Relaxed point defects in BaGa2Se4 (Cccm)

Each is one defect in a periodic cell, named by the atoms that it adds and removes. Nearby atoms may have rearranged, and its site needn't be the most stable one. Unless it was free, the lattice is the bulk crystal's, which may come from another functional.

One Ga vacancy (Ba10Ga19Se40, net moment 1 μB), relaxed in r2SCAN:
69
Lattice="0 -11.4065 0 0 0 11.4605 -15.749 17.1097 0" pbc="T T T"
Se -1.245 -9.705 0.001
Se -1.425 -7.272 0
Se -4.562 -4.74 0
Ga -6.256 -3.003 0
Ga -3.114 -2.772 0
Se -4.779 -1.04 0
Se -7.858 0.973 0
Ga -9.504 2.738 0
Ga -3.398 2.69 0.001
Ga -12.616 2.937 0
Ga -6.404 2.911 0
Se -14.259 4.711 0.001
Se -7.996 4.674 0
Se -10.893 6.69 0
Ga -12.569 8.447 0
Ga -9.404 8.607 0
Se -11.012 10.379 0
Se -14.108 12.411 0
Ga -15.732 14.176 0
Se -7.813 -2.917 1.844
Se -1.552 -2.835 1.848
Se -11.056 2.847 1.851
Se -4.837 2.843 1.874
Se -14.005 8.521 1.873
Ba -12.58 11.356 2.837
Ba -3.083 -5.76 2.871
Ba -6.322 -0.06 2.874
Ba -9.46 5.68 2.871
Ba -15.649 5.781 2.859
Se -1.563 -8.578 3.887
Se -4.689 -2.894 3.884
Se -7.87 2.817 3.886
Se -10.994 8.532 3.886
Se -14.159 14.252 3.881
Se -1.615 -4.699 5.731
Ga -6.259 -2.994 5.731
Ga -3.121 -2.769 5.731
Se -7.767 -1.061 5.731
Se -1.476 -1.013 5.731
Se -11.092 0.982 5.731
Se -4.791 0.982 5.731
Ga -9.443 2.728 5.731
Ga -3.129 2.72 5.731
Ga -12.594 2.911 5.731
Ga -6.297 2.911 5.731
Se -10.941 4.66 5.731
Se -4.631 4.656 5.731
Se -14.22 6.718 5.731
Se -7.916 6.672 5.731
Ga -12.562 8.465 5.731
Ga -15.738 8.645 5.731
Ga -9.423 8.601 5.731
Se -14.081 10.382 5.731
Ga -15.72 14.176 5.731
Se -1.563 -8.578 7.574
Se -4.69 -2.894 7.577
Se -7.87 2.817 7.575
Se -10.994 8.532 7.576
Se -14.158 14.252 7.581
Ba -3.083 -5.76 8.591
Ba -6.322 -0.06 8.587
Ba -9.46 5.68 8.59
Ba -15.649 5.782 8.602
Ba -12.58 11.356 8.624
Se -7.813 -2.917 9.617
Se -1.552 -2.835 9.613
Se -11.056 2.847 9.611
Se -4.837 2.843 9.587
Se -14.006 8.521 9.589
